Relaxed structures: Pbam Ru5Si3(010) on P-6m2 TaN(11-20)

3 cells of Ru5Si3(010) on 4 of TaN(11-20), with [100] along [1-100]; the film is strained by −3.0% and −4.4% in the plane and +4.8% along its normal. The learned potential PET-MAD placed the film on the substrate, for up to three pairs of terminations. DFT then relaxed up to 6 Å on each side of the interface, with the rest of the substrate held and the rest of the film rigid, and the same atoms of each slab alone.

The interface (32 N, 45 Ru, 27 Si and 32 Ta atoms), relaxed in r2SCAN+rVV10:
136
Lattice="0 5.0758 0 -11.5231 0 0 0 0 40.32" pbc="T T F"
N -10.078 0.935 7.246
N -7.197 0.935 7.246
N -4.316 0.935 7.246
N -1.435 0.935 7.246
Ta -11.519 2.41 7.202
Ta -8.638 2.41 7.202
Ta -5.757 2.41 7.202
Ta -2.876 2.41 7.202
Ta -11.518 0.008 8.527
Ta -8.637 0.008 8.527
Ta -5.756 0.008 8.527
Ta -2.876 0.008 8.527
N -10.081 3.382 8.55
N -7.2 3.382 8.55
N -4.32 3.382 8.55
N -1.439 3.382 8.55
Ta -11.52 2.537 10.043
Ta -8.64 2.537 10.043
Ta -5.759 2.537 10.043
Ta -2.878 2.537 10.043
N -10.083 0.844 10.059
N -7.202 0.844 10.059
N -4.322 0.844 10.059
N -1.441 0.844 10.059
Ta -11.521 0 11.494
Ta -8.641 0 11.494
Ta -5.76 0 11.494
Ta -2.879 0 11.494
N -10.083 3.395 11.499
N -7.203 3.395 11.499
N -4.322 3.395 11.499
N -1.441 3.395 11.499
N -10.077 0.843 12.97
N -7.206 0.843 12.97
N -4.323 0.855 12.956
N -1.437 0.855 12.956
Ta -11.52 2.539 12.972
Ta -8.642 2.533 12.98
Ta -5.764 2.539 12.972
Ta -2.88 2.546 12.958
Ta -2.88 0.023 14.409
N -10.082 3.365 14.435
N -7.201 3.365 14.435
N -4.324 3.389 14.41
N -1.436 3.389 14.41
Ta -11.52 5.071 14.43
Ta -5.763 5.071 14.43
Ta -8.641 5.061 14.452
N -10.072 0.82 15.932
N -7.211 0.82 15.932
N -4.33 0.867 15.906
N -1.43 0.867 15.906
Ta -8.642 2.501 15.937
Ta -5.754 2.533 15.925
Ta -0.007 2.533 15.925
Ta -2.88 2.594 15.877
N -10.09 3.425 17.158
N -7.193 3.425 17.158
N -4.251 3.486 17.18
N -1.509 3.486 17.18
Ta -2.88 0.025 17.325
Ta -11.515 5.002 17.354
Ta -5.768 5.002 17.354
Ta -8.642 4.979 17.474
Ru -2.88 2.659 18.636
Ru -10.516 2.514 18.872
Ru -6.769 2.514 18.872
Si -10.435 4.924 19.631
Si -6.849 4.924 19.631
Ru -4.741 0.999 19.713
Ru -1.02 0.998 19.714
Si -2.881 4.676 19.764
Ru -8.642 1.281 20.209
Ru -4.853 3.505 20.585
Ru -0.908 3.505 20.585
Ru -8.642 3.726 20.747
Si -2.881 2.318 21.177
Si -10.587 2.655 21.792
Si -6.697 2.655 21.792
Ru -2.881 0.137 21.928
Ru -10.627 0.272 21.904
Ru -6.658 0.272 21.904
Ru -8.642 1.911 23.022
Si -4.786 4.398 22.971
Si -0.976 4.398 22.971
Si -8.642 4.517 22.999
Ru -4.715 1.934 23.093
Ru -1.046 1.934 23.093
Ru -10.565 3.668 24.119
Ru -6.719 3.668 24.119
Ru -2.881 3.714 24.239
Si -10.586 1.3 24.475
Si -6.698 1.3 24.475
Si -2.881 1.314 24.527
Ru -8.642 0.175 25.321
Ru -4.801 0.175 25.321
Ru -0.96 0.175 25.321
Ru -8.642 2.712 25.806
Ru -4.801 2.712 25.806
Ru -0.96 2.712 25.806
Si -10.562 3.822 26.682
Si -6.721 3.822 26.682
Si -2.88 3.822 26.682
Ru -10.562 1.121 26.996
Ru -6.721 1.121 26.996
Ru -2.88 1.121 26.996
Si -8.641 1.942 28.093
Si -4.8 1.942 28.093
Si -0.959 1.942 28.093
Ru -8.642 4.481 28.117
Ru -4.801 4.481 28.117
Ru -0.96 4.481 28.117
Ru -10.562 2.751 29.219
Ru -6.721 2.751 29.219
Ru -2.88 2.751 29.219
Si -10.561 0.034 29.59
Si -6.72 0.034 29.59
Si -2.879 0.034 29.59
Ru -8.642 1.184 30.398
Ru -4.801 1.184 30.398
Ru -0.96 1.184 30.398
Ru -8.641 3.739 30.843
Ru -4.8 3.739 30.843
Ru -0.959 3.739 30.843
Si -10.56 2.567 31.712
Si -6.719 2.567 31.712
Si -2.878 2.567 31.712
Ru -10.56 0.181 32.171
Ru -6.72 0.181 32.171
Ru -2.878 0.181 32.171
Ru -8.64 2.039 33.036
Ru -4.799 2.039 33.036
Ru -0.958 2.039 33.036
Si -8.641 4.458 33.197
Si -4.8 4.458 33.197
Si -0.959 4.458 33.197

The strained slab of Pbam Ru5Si3(010) alone (45 Ru and 27 Si atoms), relaxed in r2SCAN+rVV10:
72
Lattice="0 5.0758 0 -11.5231 0 0 0 0 28" pbc="T T F"
Ru -10.564 2.375 7.07
Ru -6.722 2.376 7.069
Ru -2.882 2.376 7.069
Si -10.564 4.8 7.207
Si -6.722 4.8 7.207
Si -2.882 4.8 7.207
Ru -8.643 1.096 7.999
Ru -4.802 1.097 7.999
Ru -0.962 1.097 7.999
Ru -8.643 3.664 8.475
Ru -4.802 3.664 8.476
Ru -0.961 3.664 8.475
Si -10.564 2.676 9.507
Si -6.723 2.675 9.507
Si -2.882 2.675 9.506
Ru -10.564 0.214 9.653
Ru -6.723 0.213 9.653
Ru -2.882 0.213 9.653
Ru -8.643 1.859 10.734
Ru -4.802 1.859 10.734
Ru -0.961 1.859 10.734
Si -8.643 4.423 10.783
Si -4.802 4.423 10.784
Si -0.961 4.423 10.783
Ru -10.564 3.599 11.874
Ru -6.723 3.599 11.874
Ru -2.881 3.599 11.874
Si -10.564 1.245 12.263
Si -6.723 1.244 12.263
Si -2.882 1.244 12.263
Ru -8.643 0.114 13.075
Ru -4.802 0.114 13.075
Ru -0.961 0.114 13.075
Ru -8.643 2.652 13.56
Ru -4.802 2.652 13.56
Ru -0.961 2.652 13.56
Si -10.563 3.762 14.435
Si -6.722 3.762 14.435
Si -2.881 3.762 14.435
Ru -10.563 1.061 14.749
Ru -6.723 1.061 14.749
Ru -2.881 1.061 14.749
Si -8.642 1.882 15.846
Si -4.801 1.882 15.846
Si -0.96 1.882 15.846
Ru -8.643 4.421 15.87
Ru -4.802 4.421 15.87
Ru -0.961 4.421 15.87
Ru -10.563 2.69 16.972
Ru -6.722 2.69 16.972
Ru -2.881 2.69 16.972
Si -10.562 5.049 17.343
Si -6.721 5.049 17.343
Si -2.88 5.049 17.343
Ru -8.643 1.123 18.151
Ru -4.802 1.123 18.151
Ru -0.961 1.123 18.151
Ru -8.642 3.678 18.597
Ru -4.801 3.678 18.597
Ru -0.96 3.678 18.597
Si -10.561 2.507 19.466
Si -6.72 2.507 19.466
Si -2.879 2.507 19.466
Ru -10.562 0.121 19.924
Ru -6.721 0.121 19.924
Ru -2.88 0.121 19.924
Ru -8.641 1.978 20.79
Ru -4.8 1.978 20.79
Ru -0.959 1.978 20.79
Si -8.642 4.398 20.95
Si -4.801 4.398 20.95
Si -0.96 4.398 20.95

The interface (32 N, 45 Ru, 27 Si and 32 Ta atoms), relaxed in r2SCAN+rVV10:
136
Lattice="0 5.0758 0 -11.5231 0 0 0 0 40.32" pbc="T T F"
N -10.078 0.935 7.242
N -7.197 0.935 7.242
N -4.316 0.935 7.242
N -1.435 0.935 7.242
Ta -11.519 2.41 7.197
Ta -8.638 2.41 7.197
Ta -5.757 2.41 7.197
Ta -2.876 2.41 7.197
Ta -11.518 0.008 8.522
Ta -8.637 0.008 8.522
Ta -5.756 0.008 8.522
Ta -2.876 0.008 8.522
N -10.081 3.382 8.546
N -7.2 3.382 8.546
N -4.32 3.382 8.546
N -1.439 3.382 8.546
Ta -11.52 2.537 10.038
Ta -8.64 2.537 10.038
Ta -5.759 2.537 10.038
Ta -2.878 2.537 10.038
N -10.083 0.844 10.055
N -7.202 0.844 10.055
N -4.322 0.844 10.055
N -1.441 0.844 10.055
Ta -11.521 0 11.49
Ta -8.641 0 11.49
Ta -5.76 0 11.49
Ta -2.879 0 11.49
N -10.083 3.395 11.495
N -7.203 3.395 11.495
N -4.322 3.395 11.495
N -1.441 3.395 11.495
N -1.439 0.846 12.945
N -10.073 0.851 12.958
N -7.201 0.855 12.972
N -4.329 0.851 12.958
Ta -11.518 2.537 12.957
Ta -8.637 2.546 12.979
Ta -5.765 2.546 12.979
Ta -2.885 2.537 12.957
N -10.074 3.379 14.428
N -4.329 3.379 14.428
N -1.44 3.367 14.401
Ta -11.515 5.069 14.39
Ta -2.887 5.069 14.39
Ta -8.636 0.015 14.454
Ta -5.766 0.015 14.454
N -7.201 3.394 14.453
N -10.072 0.866 15.911
N -7.201 0.883 15.95
N -4.33 0.866 15.91
N -1.44 0.857 15.864
Ta -2.877 2.524 15.88
Ta -0.003 2.524 15.88
Ta -8.638 2.568 15.94
Ta -5.764 2.568 15.94
N -10.125 3.433 17.232
N -4.278 3.433 17.232
N -1.44 3.414 17.179
Ta -2.853 4.993 17.243
Ta -0.027 4.993 17.244
N -7.201 3.527 17.272
Ta -8.667 0.007 17.451
Ta -5.736 0.007 17.451
Si -10.55 3.108 18.986
Si -3.853 3.108 18.986
Si -7.201 3.335 19.101
Ru -1.44 3.385 19.294
Ru -11.163 0.898 19.459
Ru -3.239 0.898 19.459
Ru -7.201 0.998 19.512
Ru -9.059 4.341 20.244
Ru -5.344 4.341 20.244
Si -5.208 1.65 20.766
Si -9.194 1.65 20.765
Si -1.44 1.391 20.908
Ru -11.118 2.81 21.537
Ru -3.285 2.81 21.537
Ru -7.201 2.724 21.61
Ru -11.082 0.19 22.093
Ru -7.201 0.173 22.107
Ru -3.321 0.19 22.093
Si -9.116 4.123 22.894
Si -5.287 4.123 22.895
Si -1.44 4.188 23.058
Ru -9.159 1.769 23.214
Ru -5.244 1.769 23.215
Ru -1.44 1.819 23.299
Si -11.047 0.954 24.394
Si -7.201 0.987 24.366
Si -3.356 0.954 24.394
Ru -11.013 3.485 24.396
Ru -7.202 3.472 24.406
Ru -3.39 3.485 24.396
Ru -9.122 0.132 25.475
Ru -5.281 0.132 25.475
Ru -1.44 0.132 25.475
Si -9.122 2.835 25.793
Si -5.281 2.835 25.793
Si -1.44 2.835 25.793
Ru -11.043 1.725 26.666
Ru -7.202 1.725 26.666
Ru -3.361 1.725 26.666
Ru -11.043 4.262 27.151
Ru -7.202 4.262 27.151
Ru -3.361 4.262 27.151
Si -9.122 0.296 28.027
Si -5.281 0.296 28.027
Si -1.44 0.296 28.027
Ru -9.122 2.668 28.338
Ru -5.281 2.668 28.338
Ru -1.44 2.668 28.338
Si -11.042 3.5 29.43
Si -7.201 3.5 29.43
Si -3.36 3.5 29.43
Ru -11.042 0.946 29.468
Ru -7.201 0.946 29.468
Ru -3.36 0.946 29.468
Ru -9.121 4.346 30.566
Ru -5.28 4.346 30.566
Ru -1.439 4.346 30.566
Si -9.12 1.704 30.756
Si -5.279 1.704 30.756
Si -1.438 1.704 30.756
Ru -11.043 2.774 31.724
Ru -7.202 2.774 31.724
Ru -3.361 2.774 31.724
Ru -11.037 0.238 32.242
Ru -7.196 0.238 32.242
Ru -3.355 0.238 32.242
Si -9.119 3.896 32.978
Si -5.278 3.896 32.978
Si -1.437 3.896 32.978
Ru -9.12 1.499 33.177
Ru -5.279 1.499 33.177
Ru -1.438 1.499 33.177

The strained slab of Pbam Ru5Si3(010) alone (45 Ru and 27 Si atoms), relaxed in r2SCAN+rVV10:
72
Lattice="0 5.0758 0 -11.5231 0 0 0 0 28" pbc="T T F"
Si -11.045 3.413 7.074
Si -7.201 3.413 7.074
Si -3.363 3.413 7.074
Ru -11.044 0.978 7.235
Ru -7.204 0.978 7.235
Ru -3.361 0.978 7.235
Ru -9.123 4.245 8.07
Ru -1.441 4.247 8.07
Ru -5.282 4.251 8.072
Si -9.123 1.542 8.548
Si -5.282 1.548 8.544
Si -1.441 1.544 8.547
Ru -11.044 2.693 9.406
Ru -7.203 2.694 9.406
Ru -3.362 2.694 9.406
Ru -11.044 0.133 9.849
Ru -7.204 0.133 9.849
Ru -3.361 0.134 9.849
Si -9.123 4.089 10.677
Si -5.282 4.089 10.676
Si -1.441 4.089 10.676
Ru -9.123 1.721 11.024
Ru -5.282 1.72 11.023
Ru -1.441 1.721 11.024
Si -11.044 0.906 12.153
Si -7.203 0.906 12.153
Si -3.362 0.906 12.153
Ru -11.044 3.442 12.152
Ru -7.203 3.442 12.152
Ru -3.362 3.442 12.152
Ru -9.123 0.088 13.249
Ru -5.282 0.088 13.249
Ru -1.441 0.088 13.249
Si -9.124 2.791 13.567
Si -5.283 2.791 13.567
Si -1.442 2.791 13.567
Ru -11.044 1.681 14.441
Ru -7.203 1.681 14.441
Ru -3.362 1.681 14.441
Ru -11.044 4.218 14.925
Ru -7.203 4.218 14.925
Ru -3.362 4.218 14.925
Si -9.123 0.252 15.801
Si -5.282 0.252 15.801
Si -1.441 0.252 15.801
Ru -9.123 2.624 16.112
Ru -5.282 2.624 16.112
Ru -1.441 2.624 16.112
Ru -11.043 0.902 17.243
Ru -7.202 0.902 17.243
Ru -3.361 0.902 17.243
Si -11.043 3.456 17.204
Si -7.202 3.456 17.204
Si -3.361 3.456 17.204
Ru -9.122 4.302 18.34
Ru -5.281 4.302 18.34
Ru -1.44 4.302 18.34
Si -9.121 1.659 18.53
Si -5.28 1.659 18.53
Si -1.439 1.659 18.53
Ru -11.044 2.73 19.498
Ru -7.203 2.73 19.498
Ru -3.362 2.73 19.498
Ru -11.038 0.194 20.016
Ru -7.197 0.194 20.016
Ru -3.356 0.194 20.016
Si -9.12 3.852 20.753
Si -5.279 3.852 20.753
Si -1.438 3.852 20.753
Ru -9.121 1.456 20.951
Ru -5.28 1.456 20.951
Ru -1.439 1.456 20.951

The interface (32 N, 45 Ru, 27 Si and 32 Ta atoms), relaxed in r2SCAN+rVV10:
136
Lattice="0 5.0758 0 -11.5231 0 0 0 0 40.32" pbc="T T F"
N -10.078 0.935 7.214
N -7.197 0.935 7.214
N -4.316 0.935 7.214
N -1.435 0.935 7.214
Ta -11.519 2.41 7.17
Ta -8.638 2.41 7.17
Ta -5.757 2.41 7.17
Ta -2.876 2.41 7.17
Ta -11.518 0.008 8.495
Ta -8.637 0.008 8.495
Ta -5.756 0.008 8.495
Ta -2.876 0.008 8.495
N -10.081 3.382 8.518
N -7.2 3.382 8.518
N -4.32 3.382 8.518
N -1.439 3.382 8.518
N -10.083 0.844 10.027
N -7.202 0.844 10.027
N -4.322 0.844 10.027
N -1.441 0.844 10.027
Ta -11.52 2.537 10.011
Ta -8.64 2.537 10.011
Ta -5.759 2.537 10.011
Ta -2.878 2.537 10.011
Ta -11.521 0 11.463
Ta -8.641 0 11.463
Ta -5.76 0 11.463
Ta -2.879 0 11.463
N -10.083 3.395 11.468
N -7.203 3.395 11.468
N -4.322 3.395 11.468
N -1.441 3.395 11.468
N -10.078 0.852 12.927
N -7.196 0.852 12.942
N -4.326 0.852 12.943
N -1.444 0.852 12.927
Ta -8.638 2.542 12.941
Ta -2.885 2.542 12.942
Ta 0 2.542 12.926
Ta -5.761 2.545 12.952
Ta -8.636 0.009 14.399
Ta -5.761 0.01 14.422
Ta -2.886 0.009 14.401
Ta 0 0.007 14.356
N -10.076 3.383 14.385
N -7.199 3.381 14.411
N -4.323 3.381 14.411
N -1.447 3.383 14.385
N -10.062 0.875 15.859
N -7.197 0.862 15.905
N -4.326 0.862 15.907
N -1.459 0.874 15.861
Ta -8.649 2.539 15.902
Ta -2.875 2.541 15.904
Ta -0.001 2.55 15.863
Ta -5.762 2.557 15.918
N -7.23 3.501 17.137
N -4.295 3.503 17.137
N -10.18 3.461 17.166
N -1.347 3.466 17.164
Ta -11.52 5.038 17.169
Ta -8.654 4.998 17.31
Ta -2.869 5.003 17.317
Ta -5.764 5.041 17.431
Ru -0.019 2.882 18.859
Ru -7.518 2.869 19.036
Ru -4.035 2.88 19.04
Si -7.549 0.47 19.439
Si -4.005 0.477 19.437
Si -0.042 0.47 19.502
Si -9.57 2.173 20.214
Si -1.991 2.173 20.221
Ru -9.576 4.604 20.334
Ru -2.001 4.593 20.367
Si -5.781 2.164 20.533
Ru -5.776 4.588 20.602
Ru -0.021 1.486 21.482
Ru -7.739 1.394 21.551
Ru -3.825 1.399 21.553
Si -7.725 4.106 22.046
Si -0.021 4.206 22.013
Si -3.841 4.107 22.062
Ru -9.655 2.965 22.709
Ru -1.906 2.96 22.726
Ru -5.785 2.922 22.84
Ru -9.647 0.448 23.239
Ru -1.918 0.445 23.239
Ru -5.783 0.417 23.254
Si -7.709 1.48 24.189
Si -3.857 1.477 24.19
Si -0.021 1.492 24.202
Ru -7.714 3.884 24.457
Ru -3.853 3.881 24.461
Ru -0.021 3.883 24.457
Ru -9.624 2.181 25.544
Ru -5.783 2.181 25.544
Ru -1.942 2.181 25.544
Si -9.623 4.717 25.546
Si -5.783 4.717 25.546
Si -1.942 4.717 25.546
Ru -7.703 0.447 26.67
Ru -3.862 0.447 26.67
Ru -0.021 0.447 26.67
Si -7.704 2.821 26.988
Si -3.863 2.821 26.988
Si -0.022 2.821 26.988
Ru -9.624 3.931 27.862
Ru -5.783 3.931 27.862
Ru -1.942 3.931 27.862
Ru -9.625 1.409 28.351
Ru -5.784 1.409 28.351
Ru -1.943 1.409 28.351
Si -7.703 0.231 29.124
Si -3.862 0.231 29.124
Si -0.021 0.231 29.124
Ru -7.703 2.962 29.613
Ru -3.862 2.962 29.613
Ru -0.021 2.962 29.613
Ru -9.623 4.786 30.598
Ru -5.782 4.786 30.598
Ru -1.941 4.786 30.598
Si -9.624 2.185 30.668
Si -5.783 2.185 30.668
Si -1.942 2.185 30.668
Si -7.704 3.911 31.949
Si -3.862 3.911 31.949
Si -0.021 3.911 31.949
Ru -7.703 1.283 31.982
Ru -3.862 1.283 31.982
Ru -0.021 1.283 31.982
Ru -9.625 2.916 32.944
Ru -5.784 2.916 32.944
Ru -1.943 2.916 32.944
Ru -9.625 0.308 33.16
Ru -5.784 0.308 33.16
Ru -1.943 0.308 33.16

The strained slab of Pbam Ru5Si3(010) alone (45 Ru and 27 Si atoms), relaxed in r2SCAN+rVV10:
72
Lattice="0 5.0758 0 -11.5231 0 0 0 0 26.88" pbc="T T F"
Si -7.719 0.493 6.532
Si -3.878 0.493 6.532
Si -0.037 0.493 6.532
Ru -7.72 3 6.59
Ru -3.878 3 6.59
Ru -0.037 3 6.59
Si -9.64 2.087 7.598
Si -5.799 2.087 7.597
Si -1.958 2.087 7.597
Ru -9.64 4.634 7.754
Ru -5.799 4.633 7.753
Ru -1.958 4.634 7.753
Ru -7.719 1.287 8.821
Ru -3.878 1.287 8.82
Ru -0.038 1.287 8.821
Si -7.719 3.941 9.113
Si -3.878 3.941 9.113
Si -0.037 3.941 9.113
Ru -9.64 2.857 9.976
Ru -5.798 2.856 9.976
Ru -1.958 2.856 9.976
Ru -9.64 0.334 10.439
Ru -5.799 0.334 10.439
Ru -1.958 0.334 10.439
Si -7.719 1.374 11.403
Si -3.879 1.374 11.403
Si -0.037 1.374 11.403
Ru -7.719 3.791 11.636
Ru -3.878 3.791 11.636
Ru -0.037 3.791 11.636
Ru -9.64 2.084 12.739
Ru -5.799 2.084 12.739
Ru -1.958 2.084 12.739
Si -9.639 4.621 12.741
Si -5.798 4.621 12.741
Si -1.958 4.621 12.741
Ru -7.719 0.351 13.865
Ru -3.878 0.351 13.865
Ru -0.037 0.351 13.865
Si -7.72 2.724 14.183
Si -3.879 2.724 14.183
Si -0.038 2.724 14.183
Ru -9.64 3.834 15.057
Ru -5.799 3.834 15.057
Ru -1.958 3.834 15.057
Ru -9.641 1.313 15.546
Ru -5.8 1.313 15.546
Ru -1.958 1.313 15.546
Si -7.719 0.134 16.319
Si -3.878 0.134 16.319
Si -0.037 0.134 16.319
Ru -7.719 2.866 16.807
Ru -3.878 2.866 16.807
Ru -0.037 2.866 16.807
Ru -9.639 4.69 17.793
Ru -5.798 4.69 17.793
Ru -1.957 4.69 17.793
Si -9.64 2.088 17.863
Si -5.799 2.088 17.863
Si -1.958 2.088 17.863
Si -7.72 3.815 19.144
Si -3.879 3.815 19.144
Si -0.037 3.815 19.144
Ru -7.719 1.187 19.177
Ru -3.878 1.187 19.177
Ru -0.037 1.187 19.177
Ru -9.641 2.82 20.139
Ru -5.8 2.82 20.139
Ru -1.959 2.82 20.139
Ru -9.641 0.211 20.354
Ru -5.8 0.211 20.354
Ru -1.958 0.211 20.354
